Relaxed point defects in MgV2O6 (Pbcn)

Each is one defect in a periodic cell, named by the atoms that it adds and removes. Nearby atoms may have rearranged, and its site needn't be the most stable one. Unless it was free, the lattice is the bulk crystal's, which may come from another functional.

One interstitial O atom (Mg8O49V16), relaxed in r2SCAN with the lattice free:
73
Lattice="0.0385 5.5759 4.8161 -0.013 -5.5786 4.8194 13.5986 0.0672 -14.4174" pbc="T T T"
O 12.483 -0.648 -12.49
O 12.49 0.714 -10.087
O 12.278 -2.208 -9.826
O 12.293 3.372 -9.818
O 10.193 -0.738 -9.122
O 10.294 2.055 -9.104
V 11.413 -1.721 -8.368
V 11.444 3.867 -8.362
V 9.064 1.09 -8.333
O 12.494 -0.649 -7.687
O 12.289 -3.317 -7.414
O 8.215 -0.495 -7.397
O 12.301 2.27 -7.411
O 10.307 -1.97 -6.709
O 10.193 0.831 -6.703
O 10.302 3.618 -6.718
V 11.421 -3.78 -5.965
Mg 13.604 -0.993 -5.985
V 11.448 1.815 -5.953
V 9.092 -0.966 -5.943
O 12.492 0.717 -5.272
O 7.992 3.527 -5.284
O 8.08 -2.045 -5.198
O 8.187 0.62 -4.998
O 5.435 -0.45 -4.47
O 10.218 -0.696 -4.294
O 10.302 2.075 -4.298
Mg 6.822 -1.677 -3.583
V 4.671 1.086 -3.625
V 9.056 1.093 -3.556
Mg 6.888 3.923 -3.598
O 7.966 -3.408 -2.858
O 7.996 2.171 -2.86
O 3.419 -0.751 -2.815
O 8.184 -0.481 -2.585
O 5.481 0.692 -2.151
O 5.672 -1.995 -1.894
O 10.203 0.829 -1.886
O 6.128 3.636 -1.571
Mg 6.82 -3.754 -1.196
V 4.57 -0.963 -1.183
V 9.055 -0.974 -1.143
Mg 6.924 1.756 -1.129
O 3.49 0.827 -0.499
O 3.387 -1.985 -0.413
O 3.419 3.651 -0.433
O 8.22 0.578 -0.154
O 5.485 -0.45 0.23
O 5.703 -3.421 0.468
O 1.099 -0.741 0.471
O 5.732 2.19 0.532
V 2.231 -1.734 1.202
Mg 0.038 0.991 1.172
V 4.638 1.117 1.159
V 2.284 3.822 1.213
O 3.252 -3.591 1.875
O 3.278 -0.606 1.922
O 3.38 2.086 1.909
O 5.033 -1.947 2.338
O 5.486 0.629 2.62
O 1.346 -2.26 2.656
O 1.382 3.314 2.659
O 1.142 0.667 2.888
V 2.17 -3.836 3.543
Mg 0.019 -1.05 3.632
V 2.18 1.764 3.562
V 4.514 -0.835 3.656
O 3.52 0.753 4.276
O 1.372 -3.347 5.028
O 1.365 2.179 5.009
O 1.182 -0.706 5.32
Mg 0.028 0.978 6.024
O 1.144 0.63 7.736
